Relaxed crystal structures

La3Ni4As4O2 (I4/mmm), relaxed in r2SCAN:
{"group": "I4/mmm", "cell": {"a": 4.09, "c": 27.121}, "sites": [["La", "2a", 0, 0, 0], ["La", "4e", 0, 0, 0.2948], ["Ni", "8g", 0, 0.5, 0.0959], ["As", "4e", 0, 0, 0.4467], ["As", "4e", 0, 0, 0.1377], ["O", "4d", 0, 0.5, 0.25]]}

YNiAsO (P4/nmm), relaxed in r2SCAN:
{"group": "P4/nmm", "origin": 2, "cell": {"a": 3.947, "c": 7.942}, "sites": [["Y", "2c", 0.25, 0.25, 0.1363], ["Ni", "2b", 0.75, 0.25, 0.5], ["As", "2c", 0.25, 0.25, 0.6522], ["O", "2a", 0.75, 0.25, 0]]}

BaLaNi3As3O (P4/nmm), relaxed in r2SCAN:
{"group": "P4/nmm", "origin": 2, "cell": {"a": 4.092, "c": 20.328}, "sites": [["La", "2c", 0.25, 0.25, 0.0598], ["Ba", "2c", 0.25, 0.25, 0.6467], ["Ni", "4f", 0.75, 0.25, 0.205], ["Ni", "2b", 0.75, 0.25, 0.5], ["As", "2c", 0.25, 0.25, 0.8503], ["As", "2c", 0.25, 0.25, 0.2605], ["As", "2c", 0.25, 0.25, 0.4441], ["O", "2a", 0.75, 0.25, 0]]}

SrLaNi3As3O (P4/nmm), relaxed in r2SCAN:
{"group": "P4/nmm", "origin": 2, "cell": {"a": 4.089, "c": 19.242}, "sites": [["La", "2c", 0.25, 0.25, 0.0632], ["Sr", "2c", 0.25, 0.25, 0.641], ["Ni", "4f", 0.75, 0.25, 0.2171], ["Ni", "2b", 0.75, 0.25, 0.5], ["As", "2c", 0.25, 0.25, 0.8419], ["As", "2c", 0.25, 0.25, 0.2758], ["As", "2c", 0.25, 0.25, 0.4407], ["O", "2a", 0.75, 0.25, 0]]}

SrLaNi3As3O (P4/nmm), relaxed in PBEsol:
{"group": "P4/nmm", "origin": 2, "cell": {"a": 4.085, "c": 18.379}, "sites": [["La", "2c", 0.25, 0.25, 0.0649], ["Sr", "2c", 0.25, 0.25, 0.6386], ["Ni", "4f", 0.75, 0.25, 0.2219], ["Ni", "2b", 0.75, 0.25, 0.5], ["As", "2c", 0.25, 0.25, 0.8401], ["As", "2c", 0.25, 0.25, 0.2834], ["As", "2c", 0.25, 0.25, 0.4377], ["O", "2a", 0.75, 0.25, 0]]}

BaAcNi3As3O (P4/nmm), relaxed in r2SCAN:
{"group": "P4/nmm", "origin": 2, "cell": {"a": 4.146, "c": 20.438}, "sites": [["Ac", "2c", 0.25, 0.25, 0.0642], ["Ba", "2c", 0.25, 0.25, 0.6432], ["Ni", "4f", 0.75, 0.25, 0.2123], ["Ni", "2b", 0.75, 0.25, 0.5], ["As", "2c", 0.25, 0.25, 0.8413], ["As", "2c", 0.25, 0.25, 0.2657], ["As", "2c", 0.25, 0.25, 0.4461], ["O", "2a", 0.75, 0.25, 0]]}

NaLaNi3As3O (P4/nmm), relaxed in r2SCAN:
{"group": "P4/nmm", "origin": 2, "cell": {"a": 4.045, "c": 36.886}, "sites": [["La", "2c", 0.25, 0.25, 0.9188], ["La", "2c", 0.25, 0.25, 0.1483], ["Na", "2c", 0.25, 0.25, 0.7029], ["Na", "2c", 0.25, 0.25, 0.4324], ["Ni", "2a", 0.75, 0.25, 0], ["Ni", "4f", 0.75, 0.25, 0.2297], ["Ni", "4f", 0.75, 0.25, 0.3647], ["Ni", "2b", 0.75, 0.25, 0.5], ["As", "2c", 0.25, 0.25, 0.031], ["As", "2c", 0.25, 0.25, 0.8027], ["As", "2c", 0.25, 0.25, 0.2608], ["As", "2c", 0.25, 0.25, 0.333], ["As", "2c", 0.25, 0.25, 0.6037], ["As", "2c", 0.25, 0.25, 0.5316], ["O", "4f", 0.75, 0.25, 0.1144]]}

KYNi3As3O (P4/nmm), relaxed in r2SCAN:
{"group": "P4/nmm", "origin": 2, "cell": {"a": 3.976, "c": 40.935}, "sites": [["Y", "2c", 0.25, 0.25, 0.9299], ["Y", "2c", 0.25, 0.25, 0.1223], ["K", "2c", 0.25, 0.25, 0.7312], ["K", "2c", 0.25, 0.25, 0.4229], ["Ni", "2a", 0.75, 0.25, 0], ["Ni", "4f", 0.75, 0.25, 0.192], ["Ni", "4f", 0.75, 0.25, 0.3458], ["Ni", "2b", 0.75, 0.25, 0.5], ["As", "2c", 0.25, 0.25, 0.0291], ["As", "2c", 0.25, 0.25, 0.8366], ["As", "2c", 0.25, 0.25, 0.2208], ["As", "2c", 0.25, 0.25, 0.3171], ["As", "2c", 0.25, 0.25, 0.6256], ["As", "2c", 0.25, 0.25, 0.5287], ["O", "4f", 0.75, 0.25, 0.0962]]}

KYNi3As3O (P4/nmm), relaxed in PBEsol:
{"group": "P4/nmm", "origin": 2, "cell": {"a": 3.951, "c": 39.916}, "sites": [["Y", "2c", 0.25, 0.25, 0.93], ["Y", "2c", 0.25, 0.25, 0.1233], ["K", "2c", 0.25, 0.25, 0.7305], ["K", "2c", 0.25, 0.25, 0.4232], ["Ni", "2a", 0.75, 0.25, 0], ["Ni", "4f", 0.75, 0.25, 0.1931], ["Ni", "4f", 0.75, 0.25, 0.3463], ["Ni", "2b", 0.75, 0.25, 0.5], ["As", "2c", 0.25, 0.25, 0.0299], ["As", "2c", 0.25, 0.25, 0.8365], ["As", "2c", 0.25, 0.25, 0.2229], ["As", "2c", 0.25, 0.25, 0.3164], ["As", "2c", 0.25, 0.25, 0.624], ["As", "2c", 0.25, 0.25, 0.5298], ["O", "4f", 0.75, 0.25, 0.0966]]}

KYNi3As3O (P4/mmm), relaxed in r2SCAN:
{"group": "P4/mmm", "cell": {"a": 3.979, "c": 40.903}, "sites": [["K", "1a", 0, 0, 0], ["K", "1b", 0, 0, 0.5], ["K", "2h", 0.5, 0.5, 0.3459], ["Y", "2h", 0.5, 0.5, 0.1468], ["Y", "2g", 0, 0, 0.199], ["Ni", "4i", 0, 0.5, 0.0771], ["Ni", "4i", 0, 0.5, 0.2689], ["Ni", "4i", 0, 0.5, 0.423], ["As", "2h", 0.5, 0.5, 0.0482], ["As", "2g", 0, 0, 0.1057], ["As", "2h", 0.5, 0.5, 0.2403], ["As", "2g", 0, 0, 0.2977], ["As", "2g", 0, 0, 0.3943], ["As", "2h", 0.5, 0.5, 0.4516], ["O", "4i", 0, 0.5, 0.173]]}

KYNi3As3O (P4/nmm), relaxed in r2SCAN:
{"group": "P4/nmm", "origin": 2, "cell": {"a": 3.974, "c": 20.483}, "sites": [["K", "2c", 0.25, 0.25, 0.1541], ["Y", "2c", 0.25, 0.25, 0.5522], ["Ni", "2a", 0.75, 0.25, 0], ["Ni", "4f", 0.75, 0.25, 0.3082], ["As", "2c", 0.25, 0.25, 0.3657], ["As", "2c", 0.25, 0.25, 0.7497], ["As", "2c", 0.25, 0.25, 0.9426], ["O", "2b", 0.75, 0.25, 0.5]]}
